Relaxed point defects in BaLaNd3Au4 (Pmmn)

Each is one defect in a periodic cell, named by the atoms that it adds and removes. Nearby atoms may have rearranged, and its site needn't be the most stable one. Unless it was free, the lattice is the bulk crystal's, which may come from another functional.

One Ba vacancy (Au48Ba11La12Nd36), relaxed in r2SCAN:
107
Lattice="0 -9.4283 0 -11.9136 0 0 0 0 -29.326" pbc="T T T"
Nd -10.921 -8.25 -28.051
Nd -6.945 -8.25 -28.045
Nd -2.983 -8.25 -28.045
Nd -10.921 -3.536 -28.05
Nd -6.942 -3.536 -28.044
Nd -2.986 -3.536 -28.044
Au -8.93 -5.892 -27.48
Au -4.964 -5.894 -27.474
Au -0.998 -5.892 -27.48
Au -8.93 -1.179 -27.48
Au -4.964 -1.177 -27.474
Au -0.998 -1.179 -27.48
Au -8.932 -8.25 -25.539
Au -4.964 -8.25 -25.525
Au -0.996 -8.25 -25.539
Au -8.924 -3.536 -25.543
Au -4.964 -3.536 -25.52
Au -1.004 -3.536 -25.543
Nd -10.921 -5.886 -24.996
Nd -6.941 -5.892 -24.971
Nd -2.987 -5.892 -24.971
Nd -10.921 -1.185 -24.996
Nd -6.941 -1.179 -24.971
Nd -2.987 -1.179 -24.971
Nd -8.946 -8.25 -22.426
Nd -4.964 -8.25 -22.396
Nd -0.982 -8.25 -22.426
Nd -8.899 -3.536 -22.446
Nd -4.964 -3.536 -22.377
Nd -1.029 -3.536 -22.446
Au -10.921 -5.883 -21.895
Au -10.921 -1.188 -21.895
Au -6.931 -5.902 -21.837
Au -2.997 -5.902 -21.837
Au -6.931 -1.169 -21.837
Au -2.997 -1.169 -21.837
Au -10.921 -3.536 -19.911
Au -10.921 -8.25 -19.842
Au -7.052 -8.25 -19.826
Au -2.876 -8.25 -19.826
Au -6.844 -3.536 -19.848
Au -3.084 -3.536 -19.848
La -8.956 -5.849 -19.384
La -0.972 -5.849 -19.384
La -8.956 -1.222 -19.384
La -0.972 -1.222 -19.384
La -4.964 -6.045 -19.231
La -4.964 -1.026 -19.231
Ba -8.256 -8.25 -16.444
Ba -1.672 -8.25 -16.444
Ba -10.921 -3.536 -16.398
Ba -6.966 -3.536 -16.432
Ba -2.962 -3.536 -16.432
Ba -4.964 -6.038 -13.155
Ba -4.964 -1.033 -13.155
Ba -8.946 -5.879 -12.875
Ba -0.982 -5.879 -12.875
Ba -8.946 -1.192 -12.875
Ba -0.982 -1.192 -12.875
La -6.943 -8.25 -10.003
La -2.985 -8.25 -10.003
La -6.922 -3.536 -10.019
La -3.006 -3.536 -10.019
La -10.921 -8.25 -9.932
La -10.921 -3.536 -9.949
Au -4.964 -5.901 -9.546
Au -4.964 -1.17 -9.546
Au -8.927 -5.887 -9.43
Au -1.001 -5.887 -9.43
Au -8.927 -1.184 -9.43
Au -1.001 -1.184 -9.43
Au -4.964 -8.25 -7.489
Au -4.964 -3.536 -7.498
Au -8.926 -8.25 -7.44
Au -1.002 -8.25 -7.44
Au -8.922 -3.536 -7.443
Au -1.006 -3.536 -7.443
Nd -10.921 -5.889 -6.866
Nd -6.94 -5.889 -6.904
Nd -2.988 -5.889 -6.904
Nd -10.921 -1.183 -6.866
Nd -6.94 -1.182 -6.904
Nd -2.988 -1.182 -6.904
Nd -8.929 -8.25 -4.327
Nd -4.964 -8.25 -4.349
Nd -0.999 -8.25 -4.327
Nd -8.931 -3.536 -4.324
Nd -4.964 -3.536 -4.347
Nd -0.997 -3.536 -4.324
Au -10.921 -5.894 -3.768
Au -6.944 -5.893 -3.784
Au -2.984 -5.893 -3.784
Au -10.921 -1.177 -3.768
Au -6.944 -1.178 -3.784
Au -2.984 -1.178 -3.784
Au -10.921 -8.25 -1.829
Au -6.943 -8.25 -1.836
Au -2.985 -8.25 -1.836
Au -10.921 -3.536 -1.827
Au -6.944 -3.536 -1.836
Au -2.984 -3.536 -1.836
Nd -8.932 -5.893 -1.264
Nd -4.964 -5.891 -1.266
Nd -0.996 -5.893 -1.264
Nd -8.932 -1.178 -1.264
Nd -4.964 -1.18 -1.266
Nd -0.996 -1.178 -1.264

One La vacancy (Au48Ba12La11Nd36), relaxed in r2SCAN:
107
Lattice="0 -9.4283 0 -11.9136 0 0 0 0 -29.326" pbc="T T T"
Nd -10.921 -8.25 -28.079
Nd -6.957 -8.25 -28.07
Nd -2.971 -8.25 -28.07
Nd -10.921 -3.536 -28.077
Nd -6.952 -3.536 -28.072
Nd -2.976 -3.536 -28.072
Au -8.94 -5.892 -27.506
Au -4.964 -5.894 -27.5
Au -0.988 -5.892 -27.506
Au -8.94 -1.179 -27.506
Au -4.964 -1.177 -27.5
Au -0.988 -1.179 -27.506
Au -8.94 -8.25 -25.561
Au -4.964 -8.25 -25.561
Au -0.988 -8.25 -25.561
Au -8.935 -3.536 -25.559
Au -4.964 -3.536 -25.561
Au -0.993 -3.536 -25.559
Nd -10.921 -5.89 -25.005
Nd -6.952 -5.894 -25.008
Nd -2.976 -5.894 -25.008
Nd -10.921 -1.181 -25.005
Nd -6.952 -1.177 -25.008
Nd -2.976 -1.177 -25.008
Nd -8.933 -8.25 -22.451
Nd -4.964 -8.25 -22.452
Nd -0.995 -8.25 -22.451
Nd -8.937 -3.536 -22.45
Nd -4.964 -3.536 -22.456
Nd -0.991 -3.536 -22.45
Au -10.921 -5.889 -21.883
Au -6.95 -5.893 -21.886
Au -2.978 -5.893 -21.886
Au -10.921 -1.182 -21.883
Au -6.95 -1.178 -21.886
Au -2.978 -1.178 -21.886
Au -10.921 -8.25 -19.893
Au -6.954 -8.25 -19.877
Au -2.974 -8.25 -19.877
Au -10.921 -3.536 -19.857
Au -6.943 -3.536 -19.885
Au -2.985 -3.536 -19.885
La -8.936 -5.886 -19.361
La -4.964 -5.897 -19.359
La -0.992 -5.886 -19.361
La -8.936 -1.185 -19.361
La -4.964 -1.174 -19.359
La -0.992 -1.185 -19.361
Ba -10.921 -8.25 -16.397
Ba -6.968 -8.25 -16.372
Ba -2.96 -8.25 -16.372
Ba -6.965 -3.536 -16.384
Ba -2.963 -3.536 -16.384
Ba -10.921 -3.536 -16.299
Ba -4.964 -5.909 -12.94
Ba -4.964 -1.163 -12.94
Ba -8.961 -5.966 -12.789
Ba -0.967 -5.966 -12.789
Ba -8.961 -1.105 -12.789
Ba -0.967 -1.105 -12.789
La -6.935 -8.25 -9.966
La -2.993 -8.25 -9.966
La -6.955 -3.536 -9.955
La -2.973 -3.536 -9.955
La -10.921 -3.536 -9.929
Au -4.964 -5.897 -9.458
Au -4.964 -1.175 -9.458
Au -8.892 -5.879 -9.401
Au -1.036 -5.879 -9.401
Au -8.892 -1.192 -9.401
Au -1.036 -1.192 -9.401
Au -8.829 -8.25 -7.452
Au -1.099 -8.25 -7.452
Au -4.964 -8.25 -7.44
Au -9.006 -3.536 -7.418
Au -4.964 -3.536 -7.449
Au -0.922 -3.536 -7.418
Nd -10.921 -6.022 -7.013
Nd -10.921 -1.049 -7.013
Nd -6.931 -5.868 -6.881
Nd -2.997 -5.868 -6.881
Nd -6.931 -1.203 -6.881
Nd -2.997 -1.203 -6.881
Nd -8.941 -8.25 -4.362
Nd -0.987 -8.25 -4.362
Nd -8.964 -3.536 -4.361
Nd -0.964 -3.536 -4.361
Nd -4.964 -8.25 -4.331
Nd -4.964 -3.536 -4.319
Au -10.921 -5.909 -3.839
Au -6.951 -5.89 -3.782
Au -2.977 -5.89 -3.782
Au -10.921 -1.163 -3.839
Au -6.951 -1.181 -3.782
Au -2.977 -1.181 -3.782
Au -10.921 -8.25 -1.869
Au -10.921 -3.536 -1.874
Au -6.962 -8.25 -1.848
Au -2.966 -8.25 -1.848
Au -6.958 -3.536 -1.848
Au -2.97 -3.536 -1.848
Nd -8.942 -5.888 -1.294
Nd -4.964 -5.895 -1.276
Nd -0.986 -5.888 -1.294
Nd -8.942 -1.183 -1.294
Nd -4.964 -1.176 -1.276
Nd -0.986 -1.183 -1.294

One Nd vacancy (Au48Ba12La12Nd35), relaxed in r2SCAN:
107
Lattice="0 -9.4283 0 -11.9136 0 0 0 0 -29.326" pbc="T T T"
Nd -10.921 -8.254 -28.079
Nd -6.951 -8.253 -28.067
Nd -2.977 -8.253 -28.067
Nd -10.921 -3.531 -28.079
Nd -6.951 -3.532 -28.067
Nd -2.977 -3.532 -28.067
Au -8.935 -5.893 -27.505
Au -4.964 -5.893 -27.488
Au -0.993 -5.893 -27.505
Au -8.936 -1.179 -27.509
Au -4.964 -1.179 -27.5
Au -0.992 -1.179 -27.509
Au -8.938 -8.251 -25.563
Au -0.99 -8.251 -25.563
Au -4.964 -8.25 -25.557
Au -8.938 -3.535 -25.563
Au -4.964 -3.535 -25.557
Au -0.99 -3.535 -25.563
Nd -10.921 -5.893 -25.011
Nd -6.954 -5.893 -25.008
Nd -2.974 -5.893 -25.008
Nd -10.921 -1.179 -25.012
Nd -6.951 -1.179 -25.008
Nd -2.977 -1.179 -25.008
Nd -8.937 -8.251 -22.456
Nd -4.964 -8.251 -22.457
Nd -0.991 -8.251 -22.456
Nd -8.937 -3.534 -22.456
Nd -4.964 -3.534 -22.457
Nd -0.991 -3.534 -22.456
Au -10.921 -5.893 -21.889
Au -6.952 -5.893 -21.892
Au -2.976 -5.893 -21.892
Au -10.921 -1.179 -21.888
Au -6.951 -1.179 -21.891
Au -2.977 -1.179 -21.891
Au -10.921 -8.251 -19.879
Au -6.95 -8.25 -19.891
Au -2.978 -8.25 -19.891
Au -10.921 -3.534 -19.879
Au -6.95 -3.536 -19.891
Au -2.978 -3.536 -19.891
La -8.938 -5.893 -19.369
La -4.964 -5.893 -19.37
La -0.99 -5.893 -19.369
La -8.936 -1.179 -19.366
La -4.964 -1.179 -19.367
La -0.992 -1.179 -19.366
Ba -10.921 -8.254 -16.385
Ba -6.96 -8.249 -16.402
Ba -2.968 -8.249 -16.402
Ba -10.921 -3.531 -16.385
Ba -6.96 -3.536 -16.402
Ba -2.968 -3.536 -16.402
Ba -4.964 -5.893 -12.958
Ba -4.964 -1.179 -12.977
Ba -8.928 -5.893 -12.866
Ba -1 -5.893 -12.866
Ba -8.98 -1.179 -12.833
Ba -0.948 -1.179 -12.833
La -6.923 -8.293 -9.975
La -3.005 -8.293 -9.975
La -6.923 -3.492 -9.975
La -3.005 -3.492 -9.975
La -10.921 -8.059 -9.679
La -10.921 -3.726 -9.679
Au -8.756 -5.893 -9.465
Au -4.964 -5.893 -9.482
Au -1.172 -5.893 -9.465
Au -9.04 -1.179 -9.468
Au -4.964 -1.179 -9.461
Au -0.888 -1.179 -9.468
Au -8.811 -8.293 -7.431
Au -1.117 -8.293 -7.431
Au -4.964 -8.246 -7.45
Au -8.811 -3.492 -7.431
Au -4.964 -3.539 -7.45
Au -1.117 -3.492 -7.431
Nd -6.931 -5.893 -6.874
Nd -2.997 -5.893 -6.874
Nd -10.921 -1.179 -6.883
Nd -6.938 -1.179 -6.862
Nd -2.99 -1.179 -6.862
Nd -8.937 -8.221 -4.369
Nd -0.991 -8.221 -4.369
Nd -8.937 -3.564 -4.369
Nd -0.991 -3.564 -4.369
Nd -4.964 -8.242 -4.328
Nd -4.964 -3.543 -4.328
Au -6.952 -5.893 -3.775
Au -2.976 -5.893 -3.775
Au -10.921 -1.179 -3.816
Au -6.964 -1.179 -3.781
Au -2.964 -1.179 -3.781
Au -10.921 -5.893 -3.629
Au -10.921 -8.283 -1.855
Au -10.921 -3.502 -1.855
Au -6.955 -8.248 -1.848
Au -2.973 -8.248 -1.848
Au -6.955 -3.538 -1.848
Au -2.973 -3.538 -1.848
Nd -8.923 -5.893 -1.284
Nd -4.964 -5.893 -1.253
Nd -1.005 -5.893 -1.284
Nd -8.928 -1.179 -1.3
Nd -4.964 -1.179 -1.28
Nd -1 -1.179 -1.3

One Au vacancy (Au47Ba12La12Nd36), relaxed in r2SCAN:
107
Lattice="0 -9.4283 0 -11.9136 0 0 0 0 -29.326" pbc="T T T"
Nd -10.921 -8.25 -28.052
Nd -6.949 -8.25 -28.06
Nd -2.979 -8.25 -28.06
Nd -10.921 -3.536 -28.052
Nd -6.951 -3.536 -28.056
Nd -2.977 -3.536 -28.056
Au -8.937 -5.894 -27.486
Au -4.964 -5.891 -27.492
Au -0.991 -5.894 -27.486
Au -8.937 -1.177 -27.486
Au -4.964 -1.181 -27.492
Au -0.991 -1.177 -27.486
Au -4.964 -8.25 -25.556
Au -8.929 -8.25 -25.544
Au -0.999 -8.25 -25.544
Au -8.938 -3.536 -25.544
Au -4.964 -3.536 -25.547
Au -0.99 -3.536 -25.544
Nd -10.921 -5.9 -25
Nd -6.949 -5.892 -24.997
Nd -2.979 -5.892 -24.997
Nd -10.921 -1.171 -25
Nd -6.949 -1.179 -24.997
Nd -2.979 -1.179 -24.997
Nd -8.934 -8.25 -22.465
Nd -4.964 -8.25 -22.457
Nd -0.994 -8.25 -22.465
Nd -8.915 -3.536 -22.445
Nd -4.964 -3.536 -22.442
Nd -1.013 -3.536 -22.445
Au -10.921 -5.934 -21.873
Au -6.944 -5.891 -21.884
Au -2.984 -5.891 -21.884
Au -6.944 -1.181 -21.884
Au -2.984 -1.181 -21.884
Au -10.921 -1.137 -21.873
Au -6.986 -8.25 -19.888
Au -2.942 -8.25 -19.888
Au -10.921 -3.536 -19.929
Au -6.971 -3.536 -19.858
Au -2.957 -3.536 -19.858
La -8.937 -5.893 -19.424
La -4.964 -5.907 -19.366
La -0.991 -5.893 -19.424
La -8.937 -1.178 -19.424
La -4.964 -1.164 -19.366
La -0.991 -1.178 -19.424
Ba -10.921 -3.536 -16.484
Ba -6.951 -8.25 -16.406
Ba -2.977 -8.25 -16.406
Ba -6.947 -3.536 -16.414
Ba -2.981 -3.536 -16.414
Ba -10.921 -8.25 -16.271
Ba -8.936 -5.883 -12.926
Ba -4.964 -5.892 -12.929
Ba -0.992 -5.883 -12.926
Ba -8.936 -1.188 -12.926
Ba -4.964 -1.179 -12.929
Ba -0.992 -1.188 -12.926
La -10.921 -8.25 -9.967
La -6.95 -8.25 -9.964
La -2.978 -8.25 -9.964
La -10.921 -3.536 -9.961
La -6.948 -3.536 -9.96
La -2.98 -3.536 -9.96
Au -8.935 -5.893 -9.442
Au -4.964 -5.894 -9.44
Au -0.993 -5.893 -9.442
Au -8.935 -1.178 -9.442
Au -4.964 -1.178 -9.44
Au -0.993 -1.178 -9.442
Au -8.936 -8.25 -7.444
Au -4.964 -8.25 -7.442
Au -0.992 -8.25 -7.444
Au -8.937 -3.536 -7.441
Au -4.964 -3.536 -7.44
Au -0.991 -3.536 -7.441
Nd -10.921 -5.893 -6.877
Nd -6.95 -5.893 -6.875
Nd -2.978 -5.893 -6.875
Nd -10.921 -1.178 -6.877
Nd -6.95 -1.178 -6.875
Nd -2.978 -1.178 -6.875
Nd -8.937 -8.25 -4.326
Nd -4.964 -8.25 -4.326
Nd -0.991 -8.25 -4.326
Nd -8.936 -3.536 -4.326
Nd -4.964 -3.536 -4.324
Nd -0.992 -3.536 -4.326
Au -10.921 -5.893 -3.773
Au -6.95 -5.893 -3.773
Au -2.978 -5.893 -3.773
Au -10.921 -1.178 -3.773
Au -6.95 -1.178 -3.773
Au -2.978 -1.178 -3.773
Au -10.921 -8.25 -1.832
Au -6.95 -8.25 -1.835
Au -2.978 -8.25 -1.835
Au -10.921 -3.536 -1.831
Au -6.952 -3.536 -1.833
Au -2.976 -3.536 -1.833
Nd -8.936 -5.892 -1.265
Nd -4.964 -5.892 -1.269
Nd -0.992 -5.892 -1.265
Nd -8.936 -1.179 -1.265
Nd -4.964 -1.18 -1.269
Nd -0.992 -1.179 -1.265
